Relaxed point defects in Bi4Si3O12 (I-43d)

Each is one defect in a periodic cell, named by the atoms that it adds and removes. Nearby atoms may have rearranged, and its site needn't be the most stable one. Unless it was free, the lattice is the bulk crystal's, which may come from another functional.

One O vacancy (Bi16O47Si12, charge +2), loosely relaxed in r2SCAN:
75
Lattice="0 0 -10.3123 0 10.3123 0 10.3123 0 0" pbc="T T T"
Si 7.787 1.247 -10.218
O 1.191 7.089 -9.997
O 9.065 8.294 -9.869
Bi 0.975 0.761 -9.797
O 1.401 2.885 -9.739
O 8.97 2.131 -9.513
Bi 9.541 4.227 -9.112
O 3.105 4.763 -9.075
O 7.059 0.393 -9.043
Si 0.032 7.727 -9.033
O 2.902 0.675 -8.89
O 7.414 4.577 -8.935
Bi 3.404 6.918 -8.679
Bi 6.826 8.566 -8.577
O 5.522 6.37 -8.517
O 4.715 9.132 -8.428
O 0.681 8.968 -8.17
O 9.808 6.508 -8.087
Si 6.441 5.238 -7.783
Si 3.871 0.034 -7.738
O 4.762 1.294 -7.191
O 5.576 4.018 -7.114
Bi 3.479 3.517 -6.992
Bi 6.879 1.726 -6.862
O 9.551 3.913 -6.879
O 7.273 6.002 -6.606
O 3.031 9.716 -6.488
O 3.193 5.638 -6.426
O 6.987 9.963 -6.327
Bi 9.361 6.241 -5.956
Bi 0.916 9.479 -6.004
O 1.335 7.414 -5.665
O 8.954 8.36 -5.739
O 1.296 2.892 -5.513
Si 10.004 3.103 -5.538
O 9.078 1.794 -5.376
Si 2.58 6.467 -5.167
Si 7.629 9.086 -5.118
O 3.926 3.215 -4.759
O 6.334 1.911 -4.731
O 6.42 8.115 -4.617
O 3.749 7.369 -4.47
Bi 5.888 6.028 -4.351
Bi 4.31 9.476 -4.297
O 9.812 3.943 -3.998
O 2.03 5.449 -4.012
Si 5.155 2.584 -3.859
O 8.004 5.798 -3.909
O 2.13 9.784 -3.834
O 8.118 9.872 -3.766
Bi 2.043 3.356 -3.499
Bi 8.462 1.583 -3.225
O 0.316 1.239 -2.993
O 5.76 3.82 -3
O 4.448 1.435 -2.931
Si 9.028 5.041 -2.908
Si 1.242 10.282 -2.565
O 9.997 6.177 -2.285
O 5.8 6.531 -2.216
O 4.595 9.015 -2.18
O 0.397 9.03 -1.95
Bi 1.731 6.795 -1.799
O 8.33 4.215 -1.692
Bi 8.572 8.504 -1.664
O 2.192 0.53 -1.312
O 2.023 4.683 -1.278
Si 5.166 7.743 -1.316
O 8.468 0.327 -1.086
Bi 6.224 4.285 -0.94
Bi 4.429 0.876 -0.833
O 6.613 2.116 -0.671
O 3.906 2.982 -0.549
O 3.91 7.129 -0.471
O 6.389 8.347 -0.402
Si 2.618 3.835 -0.018

One O vacancy (Bi16O47Si12, charge -2), loosely relaxed in r2SCAN:
75
Lattice="0 0 -10.3123 0 10.3123 0 10.3123 0 0" pbc="T T T"
Si 7.661 1.238 -10.244
O 1.169 6.861 -10.074
O 9.149 8.3 -9.818
O 8.762 2.14 -9.462
Bi 9.575 4.189 -9.415
O 2.867 4.722 -9.165
O 6.966 0.337 -9.069
Si 0.074 7.549 -9.066
O 7.355 4.609 -8.988
O 3.029 0.771 -8.812
Bi 0.714 1.278 -8.8
Bi 3.279 6.832 -8.64
Bi 6.792 8.54 -8.506
O 5.461 6.333 -8.403
O 9.726 6.352 -8.158
O 4.71 9.077 -8.228
O 0.989 8.491 -8.128
Si 6.417 5.159 -7.777
Si 3.874 0.041 -7.645
O 5.551 3.899 -7.199
O 9.524 3.84 -7.105
O 4.799 1.2 -6.945
Bi 6.899 1.727 -6.88
Bi 3.422 3.402 -6.828
Si 0.022 2.557 -6.46
O 7.26 5.807 -6.53
O 3.144 5.539 -6.379
O 2.935 9.781 -6.433
O 7.064 9.932 -6.333
Bi 0.781 9.424 -6.189
Bi 9.404 5.979 -6.01
O 8.89 8.148 -5.885
O 1.292 7.313 -5.713
O 9.187 1.743 -5.583
O 1.294 3.008 -5.54
Si 7.702 8.999 -5.156
Si 2.514 6.414 -5.145
O 6.449 2.036 -4.753
O 4.006 3.255 -4.734
O 6.479 8.09 -4.575
O 3.729 7.302 -4.484
Bi 4.238 9.475 -4.291
Bi 5.955 5.999 -4.229
O 1.84 5.505 -3.975
O 8.326 9.84 -3.901
Si 5.203 2.598 -3.841
O 8.075 5.779 -3.752
O 2.156 9.646 -3.751
Bi 8.601 1.663 -3.459
Bi 1.656 3.397 -3.283
O 9.842 3.904 -3.346
O 0.403 1.223 -3.174
O 4.593 1.37 -2.964
O 5.843 3.802 -2.937
Si 9.039 5.127 -2.598
Si 1.291 0.007 -2.538
O 4.664 9.016 -2.203
O 10.016 6.309 -2.064
O 5.754 6.542 -2.115
Bi 1.828 6.944 -1.881
O 0.381 9.123 -1.911
Bi 8.631 8.58 -1.613
O 2.967 5.135 -1.548
O 2.223 0.648 -1.399
O 8.208 4.517 -1.329
Si 5.169 7.799 -1.252
O 8.322 0.374 -1.145
Bi 4.216 0.868 -0.773
O 1.148 3.578 -0.755
Bi 6.057 4.291 -0.802
O 6.502 2.169 -0.593
O 3.846 2.974 -0.522
Si 2.632 4.072 -0.351
O 3.871 7.408 -0.353
O 6.406 8.332 -0.33

One O vacancy (Bi16O47Si12, charge -4), loosely relaxed in r2SCAN:
75
Lattice="0 0 -10.3123 0 10.3123 0 10.3123 0 0" pbc="T T T"
Si 7.601 1.206 -10.287
O 1.198 6.906 -10.047
O 9.181 8.303 -9.871
O 8.597 2.142 -9.468
Bi 9.648 4.01 -9.344
O 6.859 0.265 -9.164
O 3.354 0.02 -9.149
O 7.361 4.636 -9.058
O 2.83 4.73 -9.095
Si 0.087 7.58 -9.058
Bi 3.336 6.831 -8.558
O 5.431 6.218 -8.481
Bi 6.927 8.5 -8.499
Bi 1.084 1.532 -8.428
O 9.758 6.382 -8.149
O 0.899 8.581 -8.098
Si 6.455 5.132 -7.809
O 4.936 8.803 -7.81
Si 4.002 10.148 -7.705
O 4.737 1.214 -7.174
O 5.68 3.854 -7.166
Bi 6.849 1.813 -6.956
Bi 3.257 3.33 -6.923
O 9.262 3.915 -6.945
O 7.242 5.952 -6.613
O 3.011 9.692 -6.472
Si 10.217 2.696 -6.383
O 3.071 5.684 -6.414
O 7.045 9.977 -6.33
Bi 0.853 9.534 -6.175
Bi 9.379 6.062 -6.021
O 8.877 8.231 -5.89
O 1.262 7.438 -5.579
O 9.179 1.763 -5.508
O 1.177 3.282 -5.502
Si 7.686 9.058 -5.159
Si 2.504 6.504 -5.131
O 6.411 2.145 -4.844
O 3.829 3.11 -4.698
O 6.495 8.122 -4.542
O 3.746 7.33 -4.435
Bi 5.942 6.026 -4.261
Bi 4.291 9.513 -4.29
Si 5.143 2.585 -3.89
O 1.895 5.559 -3.943
O 8.287 9.888 -3.882
O 8.069 5.812 -3.772
O 2.178 9.77 -3.83
Bi 8.566 1.707 -3.435
Bi 1.69 3.45 -3.34
O 9.831 3.926 -3.341
O 0.365 1.253 -3.185
O 4.703 1.272 -3.055
O 5.726 3.819 -2.982
Si 1.298 0.054 -2.583
Si 9.026 5.148 -2.613
O 4.645 8.962 -2.197
O 10.015 6.32 -2.065
O 5.76 6.511 -2.145
O 0.41 9.131 -1.992
Bi 1.869 6.933 -1.823
Bi 8.668 8.585 -1.655
O 2.24 0.698 -1.465
O 2.939 5.069 -1.494
O 8.163 4.506 -1.396
Si 5.181 7.753 -1.253
O 8.316 0.358 -1.171
Bi 4.237 0.795 -0.774
Bi 6.073 4.268 -0.803
O 6.467 2.136 -0.693
O 1.104 3.568 -0.641
O 3.799 2.916 -0.375
O 3.9 7.335 -0.355
Si 2.603 4.03 -0.266
O 6.425 8.26 -0.329

One O vacancy (Bi16O47Si12, charge -3, atomic moments summing to 0.7 μB), loosely relaxed in r2SCAN:
75
Lattice="0 0 -10.3123 0 10.3123 0 10.3123 0 0" pbc="T T T"
Si 7.632 1.22 -10.272
O 1.184 6.863 -10.061
O 9.177 8.307 -9.862
O 8.693 2.151 -9.506
Bi 9.587 4.114 -9.377
O 6.929 0.304 -9.107
O 2.88 4.724 -9.126
Si 0.083 7.561 -9.071
O 3.282 0.375 -9.049
O 7.337 4.563 -8.984
Bi 0.85 1.399 -8.553
Bi 3.315 6.84 -8.605
O 5.46 6.28 -8.462
Bi 6.897 8.507 -8.509
O 9.711 6.384 -8.158
O 0.96 8.524 -8.13
O 4.863 8.892 -7.979
Si 6.415 5.141 -7.778
Si 3.985 10.241 -7.685
O 5.552 3.898 -7.161
O 4.793 1.209 -7.048
O 9.393 3.918 -7.011
Bi 6.892 1.766 -6.916
Bi 3.366 3.391 -6.855
O 7.238 5.864 -6.555
O 2.99 9.764 -6.468
Si 10.249 2.641 -6.411
O 3.121 5.559 -6.386
O 7.057 9.97 -6.331
Bi 0.829 9.498 -6.212
Bi 9.395 6.038 -6.014
O 8.877 8.203 -5.897
O 1.299 7.346 -5.693
O 9.143 1.784 -5.527
O 1.221 3.137 -5.506
Si 7.692 9.036 -5.159
Si 2.512 6.435 -5.141
O 6.436 2.113 -4.808
O 3.935 3.231 -4.733
O 6.487 8.106 -4.569
O 3.743 7.299 -4.48
Bi 4.256 9.497 -4.301
Bi 5.95 6.015 -4.236
O 1.856 5.523 -3.957
Si 5.174 2.6 -3.876
O 8.295 9.872 -3.889
O 2.162 9.7 -3.803
O 8.07 5.795 -3.742
Bi 8.566 1.691 -3.43
Bi 1.655 3.411 -3.302
O 9.832 3.912 -3.316
O 0.374 1.234 -3.194
O 4.619 1.322 -3.054
O 5.785 3.803 -2.948
Si 1.291 0.031 -2.573
Si 9.029 5.14 -2.585
O 4.641 8.972 -2.214
O 10.019 6.315 -2.057
O 5.753 6.522 -2.116
O 0.395 9.129 -1.957
Bi 1.847 6.936 -1.855
Bi 8.648 8.579 -1.65
O 2.228 0.685 -1.453
O 2.95 5.105 -1.514
O 8.185 4.531 -1.329
Si 5.174 7.78 -1.251
O 8.304 0.353 -1.166
Bi 4.219 0.815 -0.765
Bi 6.047 4.265 -0.799
O 1.125 3.577 -0.667
O 6.478 2.146 -0.644
O 3.824 2.94 -0.457
Si 2.621 4.049 -0.302
O 3.885 7.389 -0.341
O 6.412 8.314 -0.332

One O vacancy (Bi16O47Si12, charge -1, atomic moments summing to 0.7 μB), loosely relaxed in r2SCAN:
75
Lattice="0 0 -10.3123 0 10.3123 0 10.3123 0 0" pbc="T T T"
Si 2.56 3.886 -10.286
O 1.202 7.11 -9.921
O 9.066 8.317 -9.94
O 8.853 2.261 -9.672
O 1.357 3.076 -9.554
Bi 9.459 4.339 -9.472
O 7.148 0.384 -9.096
O 3.267 4.805 -9.125
O 7.325 4.656 -9.003
Si 10.279 7.712 -9.031
O 3.032 0.74 -8.842
Bi 0.753 0.971 -8.83
Bi 3.418 6.905 -8.58
Bi 6.896 8.575 -8.594
O 4.788 9.133 -8.41
O 5.53 6.43 -8.293
O 9.66 6.479 -8.154
O 0.519 8.878 -8.06
Si 3.926 0.009 -7.691
Si 6.45 5.198 -7.74
O 9.606 3.904 -7.292
O 5.594 3.936 -7.156
O 4.812 1.206 -7.016
Bi 6.925 1.719 -6.896
Bi 3.484 3.418 -6.92
Si 10.294 2.569 -6.598
O 7.338 5.794 -6.508
O 3.09 9.599 -6.483
O 3.225 5.531 -6.395
O 7.094 9.916 -6.377
Bi 9.47 6.035 -6.013
Bi 0.912 9.52 -5.958
O 1.404 7.325 -5.829
O 8.936 8.142 -5.782
O 9.144 1.831 -5.666
O 1.254 3.059 -5.662
Si 2.595 6.427 -5.18
Si 7.717 9.015 -5.166
O 6.43 2.023 -4.769
O 3.951 3.177 -4.789
O 6.5 8.11 -4.557
O 3.804 7.308 -4.52
Bi 5.994 5.994 -4.31
Bi 4.329 9.448 -4.296
O 1.95 5.515 -3.984
Si 5.171 2.572 -3.877
O 8.285 9.914 -3.926
O 8.114 5.764 -3.809
O 2.216 9.699 -3.805
Bi 8.61 1.708 -3.496
Bi 1.713 3.391 -3.512
O 0.403 1.193 -3.252
O 9.914 3.934 -3.271
O 4.576 1.349 -2.983
O 5.745 3.807 -2.974
Si 9.015 5.132 -2.606
Si 1.295 10.306 -2.583
O 5.765 6.508 -2.188
O 4.543 8.947 -2.169
O 9.903 6.346 -1.97
O 0.395 9.062 -2.021
Bi 1.7 6.858 -1.727
Bi 8.589 8.614 -1.733
O 2.172 0.636 -1.395
O 8.125 4.481 -1.404
O 8.323 0.434 -1.25
Si 5.154 7.726 -1.286
O 1.931 4.739 -1.222
Bi 5.997 4.293 -0.852
Bi 4.207 0.848 -0.819
O 6.454 2.173 -0.595
O 3.762 2.976 -0.608
O 3.93 7.119 -0.39
O 6.386 8.321 -0.394
Si 7.712 1.31 -0.011

One O vacancy (Bi16O47Si12, charge +1, atomic moments summing to 0.5 μB), loosely relaxed in r2SCAN:
75
Lattice="0 0 -10.3123 0 10.3123 0 10.3123 0 0" pbc="T T T"
O 1.218 7.173 -9.922
O 9.081 8.385 -9.899
O 8.948 2.208 -9.731
O 1.354 2.981 -9.709
Bi 0.899 0.873 -9.541
Bi 9.434 4.334 -9.508
O 7.132 0.404 -9.088
O 3.193 4.773 -9.119
O 7.348 4.599 -8.984
Si 10.309 7.771 -9.011
O 2.937 0.711 -8.86
Bi 3.421 6.89 -8.602
Bi 6.86 8.588 -8.58
O 5.54 6.4 -8.351
O 4.729 9.13 -8.389
O 9.716 6.535 -8.122
O 0.604 8.998 -8.104
Si 3.861 0.014 -7.703
Si 6.456 5.19 -7.749
O 9.671 3.793 -7.338
O 4.771 1.223 -7.088
O 5.591 3.949 -7.135
Bi 6.882 1.706 -6.884
Bi 3.488 3.447 -6.902
O 7.343 5.817 -6.528
O 2.976 9.699 -6.483
Si 10.276 2.595 -6.444
O 3.181 5.563 -6.398
O 7.114 9.906 -6.372
Bi 9.441 6.033 -6.004
Bi 0.869 9.403 -5.952
O 1.36 7.351 -5.745
O 8.991 8.153 -5.734
O 9.149 1.788 -5.618
O 1.287 2.995 -5.615
Si 2.59 6.434 -5.155
Si 7.731 9.024 -5.145
O 6.389 1.952 -4.752
O 3.954 3.207 -4.771
O 3.792 7.328 -4.513
O 6.511 8.123 -4.543
Bi 6.003 6.006 -4.302
Bi 4.31 9.446 -4.286
O 1.938 5.518 -3.976
Si 5.165 2.581 -3.871
O 8.329 9.907 -3.909
O 8.127 5.769 -3.808
O 2.174 9.699 -3.752
Bi 8.583 1.686 -3.414
Bi 1.738 3.428 -3.435
O 9.927 3.937 -3.273
O 0.387 1.22 -3.127
O 4.522 1.369 -2.967
O 5.785 3.799 -2.975
Si 9.032 5.135 -2.605
Si 1.262 10.293 -2.534
O 5.785 6.521 -2.181
O 4.548 8.974 -2.17
O 0.365 9.065 -1.951
O 9.904 6.351 -1.947
Bi 1.704 6.888 -1.729
Bi 8.55 8.567 -1.708
O 8.152 4.479 -1.385
O 2.128 0.573 -1.256
Si 5.152 7.737 -1.287
O 8.332 0.411 -1.243
O 1.936 4.748 -1.246
Bi 4.34 0.877 -0.855
Bi 6.011 4.32 -0.869
O 6.477 2.172 -0.609
O 3.787 2.979 -0.649
O 3.925 7.114 -0.409
O 6.37 8.354 -0.387
Si 7.725 1.298 -0.006
Si 2.578 3.878 -0.02
